Relaxed crystal structures

Li3Mn4Co5Sb4 (P-43m), relaxed in r2SCAN:
{"group": "P-43m", "cell": {"a": 6.023}, "sites": [["Co", "1a", 0, 0, 0], ["Li", "3c", 0, 0.5, 0.5], ["Co", "1b", 0.5, 0.5, 0.5], ["Co", "3d", 0.5, 0, 0], ["Mn", "4e", 0.2444, 0.2444, 0.2444], ["Sb", "4e", 0.7485, 0.7485, 0.7485]]}

Li3Mn4CoNi4Ge4 (P-43m), relaxed in r2SCAN:
{"group": "P-43m", "cell": {"a": 5.806}, "sites": [["Co", "1a", 0, 0, 0], ["Li", "3c", 0, 0.5, 0.5], ["Ni", "1b", 0.5, 0.5, 0.5], ["Ni", "3d", 0.5, 0, 0], ["Mn", "4e", 0.2493, 0.2493, 0.2493], ["Ge", "4e", 0.7506, 0.7506, 0.7506]]}

Li2Mn3Co3NiGe3 (Imm2), relaxed in r2SCAN:
{"group": "Imm2", "cell": {"a": 4.06, "b": 12.231, "c": 5.735}, "sites": [["Co", "2a", 0, 0, 0], ["Li", "4d", 0, 0.3348, -0.0031], ["Ni", "2a", 0, 0, 0.4976], ["Co", "4d", 0, 0.3349, 0.4967], ["Mn", "4d", 0, 0.1693, 0.2444], ["Mn", "2b", 0, 0.5, 0.2511], ["Ge", "4d", 0, 0.1679, 0.7514], ["Ge", "2b", 0, 0.5, 0.7386]]}

Li2Mn3CoNi3Ga2Ge (Imm2), relaxed in r2SCAN:
{"group": "Imm2", "cell": {"a": 4.089, "b": 12.312, "c": 5.772}, "sites": [["Co", "2a", 0, 0, 0], ["Li", "4d", 0, 0.3332, -0.0036], ["Ni", "2a", 0, 0, 0.492], ["Ni", "4d", 0, 0.3361, 0.5009], ["Mn", "4d", 0, 0.1687, 0.2475], ["Mn", "2b", 0, 0.5, 0.2469], ["Ga", "4d", 0, 0.1651, 0.7488], ["Ge", "2b", 0, 0.5, 0.7421]]}

Li3Mn4FeNi3CuGe4 (P-43m), relaxed in r2SCAN:
{"group": "P-43m", "cell": {"a": 5.851}, "sites": [["Fe", "1a", 0, 0, 0], ["Li", "3c", 0, 0.5, 0.5], ["Cu", "1b", 0.5, 0.5, 0.5], ["Ni", "3d", 0.5, 0, 0], ["Mn", "4e", 0.2459, 0.2459, 0.2459], ["Ge", "4e", 0.7573, 0.7573, 0.7573]]}

Li3Mn4CoNi4Si4 (P-43m), relaxed in r2SCAN:
{"group": "P-43m", "cell": {"a": 5.698}, "sites": [["Co", "1a", 0, 0, 0], ["Li", "3c", 0, 0.5, 0.5], ["Ni", "1b", 0.5, 0.5, 0.5], ["Ni", "3d", 0.5, 0, 0], ["Mn", "4e", 0.252, 0.252, 0.252], ["Si", "4e", 0.7532, 0.7532, 0.7532]]}

Li3Mn5Ni5Ge5 (C2), relaxed in r2SCAN:
{"group": "C2", "cell": {"a": 12.729, "b": 5.744, "c": 9.077, "beta": 135.16}, "sites": [["Li", "2a", 0, 0, 0], ["Li", "4c", 0.1996, 0.001, 0.7969], ["Ni", "2a", 0, 0.5063, 0], ["Ni", "4c", 0.2141, 0.5027, 0.8139], ["Ni", "4c", 0.4054, 0.4984, 0.5976], ["Mn", "4c", 0.0875, 0.2698, 0.879], ["Mn", "4c", 0.2963, 0.2528, 0.6819], ["Mn", "2b", 0, 0.7222, 0.5], ["Ge", "4c", 0.0937, 0.7411, 0.8878], ["Ge", "4c", 0.2989, 0.7502, 0.691], ["Ge", "2b", 0, 0.2674, 0.5]]}

Li3Mn5Ni5Ge5 (I-4m2), relaxed in r2SCAN:
{"group": "I-4m2", "cell": {"a": 4.023, "c": 28.936}, "sites": [["Li", "2a", 0, 0, 0], ["Li", "4e", 0, 0, 0.198], ["Ni", "2b", 0, 0, 0.5], ["Ni", "4e", 0, 0, 0.0992], ["Ni", "4e", 0, 0, 0.3008], ["Mn", "4f", 0, 0.5, 0.053], ["Mn", "2c", 0, 0.5, 0.25], ["Mn", "4f", 0, 0.5, 0.6453], ["Ge", "4f", 0, 0.5, 0.1468], ["Ge", "2d", 0, 0.5, 0.75], ["Ge", "4f", 0, 0.5, 0.5516]]}

Li3Mn5Ni5Ge5 (Pmmn), relaxed in r2SCAN:
{"group": "Pmmn", "origin": 2, "cell": {"a": 4.15, "b": 20.712, "c": 5.618}, "sites": [["Mn", "2b", 0.25, 0.75, -0.0007], ["Mn", "4e", 0.25, 0.5452, 0.0035], ["Mn", "4e", 0.25, 0.356, -0.0101], ["Ni", "2b", 0.25, 0.75, 0.5034], ["Ni", "4e", 0.25, 0.5482, 0.492], ["Ni", "4e", 0.25, 0.3506, 0.5061], ["Ge", "2a", 0.25, 0.25, 0.2727], ["Ge", "4e", 0.25, 0.0512, 0.2934], ["Ge", "4e", 0.25, 0.6492, 0.277], ["Li", "2a", 0.25, 0.25, 0.7312], ["Li", "4e", 0.25, 0.6479, 0.7294]]}
